Relaxed surfaces of Zr4Zn2O (Fd-3m)

Miller indices refer to the conventional cell with roughly a = 12.4 Å. A slab's termination, or an adsorbate's site, needn't be the most stable one. Unless it was free, the lattice is the bulk crystal's, which may come from another functional.

A (531) slab (20 O, 40 Zn and 80 Zr atoms), relaxed in r2SCAN with the first 56 atoms held:
140
Lattice="15.2269 0 0 -2.5378 15.0139 0 0 0 26.2067" pbc="T T F"
Zn 12.689 1.216 11.119
Zr 12.025 6.23 11.101
Zr 6.345 3.646 11.251
Zr 13.958 3.646 11.251
O 5.076 11.153 11.251
Zr 12.689 11.153 11.251
Zr 0.664 1.062 11.4
Zn 0 6.077 11.383
Zn 5.781 0.977 11.557
Zr 9.487 10.949 11.626
Zn 4.159 7.709 11.703
Zr 3.475 12.783 11.651
Zr 9.214 7.655 11.877
Zr 3.475 2.488 12.176
Zr 11.088 13.793 12.201
Zn 8.53 2.371 12.316
Zr 2.538 5.577 12.301
O 10.151 5.577 12.301
Zn 11.773 8.782 12.287
O 1.269 13.084 12.301
O 8.882 13.084 12.301
Zr 1.601 8.665 12.427
Zr 6.677 12.374 12.402
Zr 11.088 3.498 12.726
Zn 0.916 3.444 12.9
Zr 10.815 0.204 12.976
Zn -0.706 10.176 13.046
Zr -0.937 13.384 12.952
Zn 5.076 5.076 13.22
Zr 4.412 10.091 13.202
O 0 0 13.352
Zr 7.613 0 13.352
Zr -1.269 7.507 13.352
Zr 6.345 7.507 13.352
Zr 8.277 4.923 13.502
Zn 7.613 9.937 13.484
Zn 13.395 4.838 13.658
Zr 1.874 14.809 13.728
Zr 13.626 1.63 13.752
Zn 11.773 11.57 13.805
Zr 1.601 11.516 13.978
Zr 6.013 2.64 14.302
Zr 11.088 6.348 14.278
O 3.807 1.93 14.403
O 11.42 1.93 14.403
Zn 0.916 6.232 14.417
O 2.538 9.437 14.403
Zr 10.151 9.437 14.403
Zn 4.159 12.643 14.389
Zr 1.601 1.221 14.504
Zr 9.214 12.526 14.528
Zr 3.475 7.359 14.828
Zn 8.53 7.305 15.001
Zr 9.214 2.231 15.054
Zr 3.202 4.065 15.078
Zn 6.908 14.037 15.147
Zn 3.993 0.061 7.444
Zn 6.124 9.509 8.097
Zr 0.95 9.965 8.181
Zr 0.011 12.858 8.219
Zr 1.513 0.907 8.397
O 0.989 5.493 8.497
O 7.57 12.576 8.475
Zn -1.748 10.711 8.624
Zr 8.62 10.815 8.708
Zn 14.349 2.501 8.789
Zr 14.207 5.753 8.818
Zr 8.213 7.699 8.794
Zn 2.631 12.185 8.826
Zr 5.034 7.32 9.089
Zr 4.43 2.219 9.171
Zr 3.598 14.681 9.16
Zr 11.37 14.791 9.195
Zn 11.021 12.037 9.285
Zn 11.881 3.886 9.44
O 12.778 7.316 9.387
Zr 5.794 12.164 9.363
Zr 1.82 7.103 9.497
Zn 7.607 1.964 9.594
Zr 11.129 8.778 9.563
Zr 1.521 3.859 9.724
Zn 4.134 4.932 10.141
Zr 3.46 9.894 10.146
Zr 8.582 13.569 10.059
Zr 10.263 1.772 10.218
Zn -1.694 13.532 10.201
O 2.507 1.707 10.254
Zr -0.933 8.539 10.338
O 1.275 9.231 10.266
O 8.897 9.22 10.271
Zr 9.249 4.719 10.397
Zr 0.91 14.632 10.674
Zn 5.949 14.681 10.746
Zr 6.646 9.496 10.833
Zn 6.911 6.329 10.87
Zr 0.703 11.392 10.891
Zn 12.69 8.906 15.345
O 7.621 3.855 15.429
Zr -1.253 11.34 15.438
Zr 12.047 13.981 15.4
Zr -0.017 3.888 15.514
Zr 6.418 11.298 15.47
Zr 0.659 8.778 15.551
Zn 0.009 13.783 15.597
Zr 12.005 3.697 15.835
Zr 6.076 5.496 15.837
Zn 5.82 8.628 15.781
Zn 6.769 0.336 15.96
Zr 11.807 0.357 16.057
Zr 3.472 10.267 16.344
O 3.845 5.704 16.438
Zr 13.688 6.441 16.406
O 10.067 13.279 16.422
O 11.47 5.795 16.488
Zr 2.478 13.268 16.523
Zr 4.132 1.395 16.573
Zn 14.323 1.586 16.588
Zr 9.254 5.11 16.589
Zr 11.188 11.211 16.789
Zn 8.644 10.082 16.886
Zr 1.65 6.064 17.117
Zr 10.845 7.877 17.109
Zn 1.734 2.871 17.314
Zn 0.798 11.162 17.282
Zr 7.03 2.814 17.354
Zn 5.137 12.713 17.426
Zr 1.307 0.211 17.451
O 0.091 7.661 17.517
Zr 8.207 12.776 17.502
Zr 9.027 0.129 17.597
Zn 10.084 2.59 17.625
Zr 7.637 7.669 17.654
Zr 4.451 7.338 17.843
Zn -1.669 12.389 17.849
Zr -1.479 9.327 17.864
Zr 4.156 4.027 17.982
Zr 5.887 10.124 18.291
Zr 1.785 8.845 18.364
O 3.898 9.338 18.399
Zn 6.612 5.274 18.548

A (511) slab (20 O, 40 Zn and 80 Zr atoms), relaxed in r2SCAN with the first 55 atoms held:
140
Lattice="8.7912 0 0 -4.3956 22.8403 0 0 0 26.8565" pbc="T T F"
Zr -0.575 7.06 11.374
Zr 4.971 7.06 11.374
Zn 2.198 11.561 11.481
Zr 2.198 2.961 11.83
O 6.593 2.961 11.83
O 0 14.381 11.83
O 4.396 14.381 11.83
Zn -2.198 17.201 12.178
Zr 0.575 21.702 12.285
Zr 3.821 21.702 12.285
Zr 2.198 14.179 12.543
Zn 0.611 4.958 12.844
Zn 3.785 4.958 12.844
Zr 6.593 9.507 12.911
Zr -0.575 12.396 12.884
Zr 4.971 12.396 12.884
Zr 2.198 7.19 13.026
O 6.593 7.19 13.026
Zn 2.198 16.966 13.01
Zr 0 18.611 13.026
Zr 4.396 18.611 13.026
Zn -2.198 20.255 13.042
Zr 6.593 4.874 13.141
Zr 4.971 1.984 13.169
Zr 8.216 1.984 13.169
Zn 0.611 9.423 13.209
Zn 3.785 9.423 13.209
Zr 2.198 0.202 13.51
Zr -0.575 15.519 13.767
Zr 4.971 15.519 13.767
Zn 2.198 20.02 13.874
O 0 0 14.222
O 4.396 0 14.222
O -2.198 11.42 14.222
Zr 2.198 11.42 14.222
Zn 2.198 2.82 14.571
Zr -0.575 7.321 14.678
Zr 4.971 7.321 14.678
Zr 2.198 22.639 14.935
Zn 0.611 13.417 15.236
Zn 3.785 13.417 15.236
Zr -2.198 17.966 15.304
Zr -3.821 20.856 15.276
Zr -0.575 20.856 15.276
Zn 6.593 2.585 15.403
Zr 0 4.23 15.419
Zr 4.396 4.23 15.419
Zn 2.198 5.874 15.435
O -2.198 15.65 15.419
Zr 2.198 15.65 15.419
Zr -2.198 13.333 15.533
Zr -0.575 10.444 15.561
Zr 4.971 10.444 15.561
Zn 0.611 17.882 15.601
Zn 3.785 17.882 15.601
Zr 0.565 4.847 7.663
Zr 3.831 4.847 7.663
Zn 6.593 3.676 7.789
Zr -2.198 20.196 7.996
Zn -0.914 10.663 8.076
Zn 5.31 10.663 8.076
Zr -0.329 1.751 8.233
Zr 4.725 1.751 8.233
Zr 0.639 18.339 8.165
Zr 3.756 18.339 8.165
Zr -2.198 13.197 8.257
Zr 2.198 15.332 8.325
Zn 2.198 0.271 8.386
Zr 0.588 7.879 8.433
Zr 3.808 7.879 8.433
Zn -0.638 15.432 8.356
Zn 5.034 15.432 8.356
Zr 2.198 10.851 8.526
O 2.198 13.084 8.534
Zr 6.593 6.118 8.884
Zn 2.198 2.928 8.99
Zr 0.549 21.476 9.028
Zr 3.847 21.476 9.028
Zr -2.198 17.399 9.37
O 0.046 5.899 9.52
O 4.349 5.899 9.52
O 2.198 17.31 9.504
Zn 6.593 8.779 9.551
Zr 0.513 13.25 9.868
Zr 3.883 13.25 9.868
Zr 2.198 5.702 10.222
Zn -0.611 19.359 10.441
Zn 5.007 19.359 10.441
Zr -0.602 3.89 10.451
Zr 4.997 3.89 10.451
Zr 6.593 1.012 10.555
Zn 2.198 8.528 10.603
Zr -0.024 10.16 10.618
Zr 4.42 10.16 10.618
Zn -2.198 11.841 10.604
Zn 0.6 0.996 10.729
Zn 3.796 0.996 10.729
Zr -2.198 21.588 10.704
O 2.198 21.551 10.653
Zr 0.567 16.377 10.775
Zr 3.829 16.377 10.775
Zr 2.198 19.263 10.77
Zr -2.198 14.601 11.102
Zr 2.198 8.624 15.857
Zr 0.493 1.152 16.196
Zr 3.902 1.152 16.196
Zn 6.593 5.638 16.335
O 0.013 8.425 16.554
O 4.383 8.425 16.554
Zr 2.198 19.892 16.571
O -2.198 19.962 16.597
Zn 2.198 11.163 17.014
Zr 6.593 8.28 17.196
Zr -0.558 15.792 17.156
Zr 4.953 15.792 17.156
O 2.198 1.339 17.533
Zr 2.198 3.577 17.581
Zr 0.582 6.455 17.703
Zr 3.814 6.455 17.703
Zn 2.198 14.285 17.738
Zn 0.58 21.79 17.731
Zn 3.815 21.79 17.731
Zr 6.593 1.159 17.78
Zr -0.013 12.555 17.782
Zr 4.408 12.555 17.782
Zr -2.198 21.985 17.75
Zr -0.599 18.935 17.94
Zr 4.995 18.935 17.94
Zn 5.302 3.675 17.953
Zn 7.885 3.675 17.953
Zn 6.593 10.954 18.008
Zr 2.198 17.23 18.159
Zr 0.49 9.445 18.435
Zr 3.905 9.445 18.435
O 2.198 5.429 18.543
Zn -2.198 13.899 18.529
O 0.12 17.138 18.593
O 4.276 17.138 18.593
Zr 6.593 5.959 19.028
Zn 2.198 20.173 19.136
